Relaxed structures: P4/nmm PrOCl(001) on I4mm Pb2ZrTiO6(110) [perovskite (100)]

2 cells of PrOCl(001) on 1 of Pb2ZrTiO6(110), with [1-10] along [1-11]; the film is strained by +1.9% and −1.2% in the plane and −0.2% along its normal. The learned potential PET-MAD placed the film on the substrate, for up to three pairs of terminations. DFT then relaxed up to 6 Å on each side of the interface, with the rest of the substrate held and the rest of the film rigid, and the same atoms of each slab alone.

The interface (12 Cl, 42 O, 10 Pb, 12 Pr, 5 Ti and 5 Zr atoms), relaxed in r2SCAN+rVV10:
86
Lattice="5.7721 0 0 -0.1768 5.7694 0 0 0 53.76" pbc="T T F"
Pb 1.296 1.428 7.146
O 4.802 1.566 7.118
O 1.721 3.697 7.247
Pb 4.099 3.857 7.215
O -0.025 5.158 9.007
O 2.815 5.531 9.036
Zr 4.497 1.128 9.113
Ti 1.474 4.089 9.068
O 0.628 2.261 9.211
O 3.434 2.859 9.17
O 1.743 3.914 11.079
O 4.721 1.11 11.201
Pb 1.434 1.331 11.228
Pb 4.184 4.095 11.173
Ti 4.495 1.239 13.158
O 0.276 2.449 13.158
O 3.178 2.515 13.158
Zr 1.508 4.136 13.158
O 3.156 5.418 13.158
O 0.105 5.496 13.158
O 4.691 1.049 15.109
Pb 1.448 1.395 15.167
O 1.716 3.934 15.226
Pb 4.246 4.279 15.167
Zr 4.482 1.251 17.177
O 0.358 2.534 17.177
O 3.08 2.611 17.177
Ti 1.52 4.124 17.177
O 3.074 5.334 17.177
O 0.204 5.4 17.177
O 1.716 3.934 19.127
O 4.691 1.049 19.245
Pb 1.448 1.395 19.186
Pb 4.246 4.279 19.186
Ti 4.497 1.265 21.172
O 0.281 2.433 21.176
O 3.207 2.542 21.166
Zr 1.517 4.127 21.171
O 0.065 5.438 21.248
O 3.135 5.439 21.174
O 4.609 1.073 23.164
Pb 4.355 4.33 23.212
O 1.713 3.954 23.256
Pb 1.522 1.363 23.439
Zr 4.481 1.273 25.143
Ti 1.55 4.15 25.068
O 0.229 5.438 25.132
O 0.29 2.611 25.184
O 3.03 5.366 25.216
O 3.019 2.573 25.256
Cl 1.598 4.059 27.813
Cl 4.62 1.143 27.859
Pr 1.71 1.163 29.096
Pr 4.509 4.049 29.099
O 0.222 2.604 30.293
O 3.111 2.605 30.31
O 0.134 5.493 30.319
O 3.023 5.492 30.291
Pr 4.596 1.164 31.504
Pr 1.623 4.048 31.495
Cl 1.712 1.164 32.827
Cl 4.509 4.048 32.827
Cl 4.598 1.166 34.572
Cl 1.624 4.051 34.572
Pr 1.71 1.167 35.901
Pr 4.507 4.051 35.901
O 0.222 2.609 37.086
O 3.108 2.609 37.105
O 0.133 5.493 37.105
O 3.019 5.493 37.086
Pr 4.596 1.168 38.289
Pr 1.622 4.052 38.289
Cl 1.712 1.164 39.618
Cl 4.509 4.048 39.618
Cl 4.598 1.166 41.364
Cl 1.624 4.051 41.364
Pr 1.71 1.168 42.734
Pr 4.508 4.053 42.734
O 0.227 2.609 43.945
O 3.025 5.494 43.945
O 3.112 2.611 43.957
O 0.138 5.496 43.957
Pr 4.6 1.171 45.174
Pr 1.625 4.055 45.174
Cl 1.714 1.165 46.594
Cl 4.511 4.049 46.594

The strained slab of P4/nmm PrOCl(001) alone (12 Cl, 12 O and 12 Pr atoms), relaxed in r2SCAN+rVV10:
36
Lattice="5.7721 0 0 -0.1768 5.7694 0 0 0 32" pbc="T T F"
Cl 4.605 1.165 6.599
Cl 1.63 4.049 6.599
Pr 1.717 1.167 8.009
Pr 4.514 4.052 8.009
O 0.23 2.609 9.193
O 3.116 2.609 9.217
O 0.141 5.493 9.217
O 3.027 5.493 9.193
Pr 4.603 1.167 10.4
Pr 1.629 4.051 10.4
Cl 1.717 1.166 11.732
Cl 4.514 4.051 11.732
Cl 4.604 1.168 13.478
Cl 1.629 4.053 13.478
Pr 1.715 1.169 14.806
Pr 4.513 4.053 14.806
O 0.227 2.611 15.991
O 3.113 2.611 16.011
O 0.138 5.495 16.011
O 3.025 5.495 15.991
Pr 4.602 1.17 17.195
Pr 1.627 4.054 17.195
Cl 1.717 1.166 18.524
Cl 4.514 4.051 18.524
Cl 4.604 1.168 20.27
Cl 1.629 4.053 20.27
Pr 1.715 1.17 21.64
Pr 4.513 4.055 21.64
O 0.232 2.611 22.851
O 3.117 2.613 22.863
O 0.143 5.498 22.863
O 3.03 5.496 22.851
Pr 4.605 1.173 24.079
Pr 1.631 4.057 24.079
Cl 1.719 1.167 25.5
Cl 4.517 4.051 25.5

The interface (12 Cl, 42 O, 10 Pb, 12 Pr, 5 Ti and 5 Zr atoms), relaxed in r2SCAN+rVV10:
86
Lattice="5.7721 0 0 -0.1768 5.7694 0 0 0 53.76" pbc="T T F"
O 0.216 2.483 6.821
O 3.113 5.479 6.829
O 3.178 2.519 6.908
Zr 1.514 4.131 6.904
O 0.097 5.491 6.885
Ti 4.5 1.241 7.005
Pb 1.519 1.359 8.697
Pb 4.305 4.229 8.672
O 4.66 1.079 8.8
O 1.671 3.965 8.852
O 3.076 2.591 10.832
Zr 4.483 1.246 10.881
O 0.354 2.541 10.87
Ti 1.515 4.126 10.872
O 3.079 5.32 10.866
O 0.221 5.396 10.855
O 1.716 3.934 12.797
O 4.691 1.049 12.915
Pb 1.448 1.395 12.856
Pb 4.246 4.279 12.856
Ti 4.495 1.239 14.865
O 0.276 2.449 14.865
O 3.178 2.515 14.865
Zr 1.508 4.136 14.865
O 3.156 5.418 14.865
O 0.105 5.496 14.865
O 4.691 1.049 16.816
Pb 1.448 1.395 16.874
O 1.716 3.934 16.933
Pb 4.246 4.279 16.874
Zr 4.482 1.251 18.884
O 0.358 2.534 18.884
O 3.08 2.611 18.884
Ti 1.52 4.124 18.884
O 3.074 5.334 18.884
O 0.204 5.4 18.884
Pb 1.504 1.41 20.806
O 1.679 3.91 20.835
Pb 4.38 4.339 20.868
O 4.695 1.021 20.952
O 0.489 2.25 22.793
Zr 1.619 4.129 22.925
O -0.085 5.206 22.857
Ti 4.535 1.283 22.955
O 3.373 2.718 23.009
O 2.99 5.632 22.963
O 4.916 1.047 24.797
Pb 1.43 1.511 24.821
Pb 4.639 4.415 24.769
O 1.214 3.786 24.934
Cl 1.523 1.341 28.093
Cl 4.344 4.229 28.097
Pr 4.431 1.338 29.447
Pr 1.453 4.222 29.441
O 2.941 2.781 30.628
O -0.032 5.666 30.633
O 0.056 2.781 30.656
O 2.852 5.665 30.652
Pr 1.544 1.339 31.837
Pr 4.34 4.223 31.835
Cl 4.431 1.338 33.163
Cl 1.457 4.223 33.163
Cl 1.546 1.341 34.908
Cl 4.343 4.226 34.908
Pr 4.429 1.341 36.237
Pr 1.455 4.226 36.237
O 0.055 2.783 37.441
O 2.941 2.783 37.421
O -0.033 5.668 37.421
O 2.853 5.668 37.441
Pr 1.544 1.342 38.625
Pr 4.341 4.227 38.625
Cl 4.431 1.338 39.954
Cl 1.457 4.223 39.954
Cl 1.546 1.341 41.7
Cl 4.343 4.226 41.7
Pr 4.43 1.342 43.07
Pr 1.455 4.227 43.07
O 0.059 2.786 44.293
O 2.946 2.783 44.281
O -0.028 5.668 44.281
O 2.857 5.67 44.293
Pr 1.547 1.345 45.51
Pr 4.345 4.23 45.51
Cl 4.433 1.339 46.93
Cl 1.459 4.224 46.93
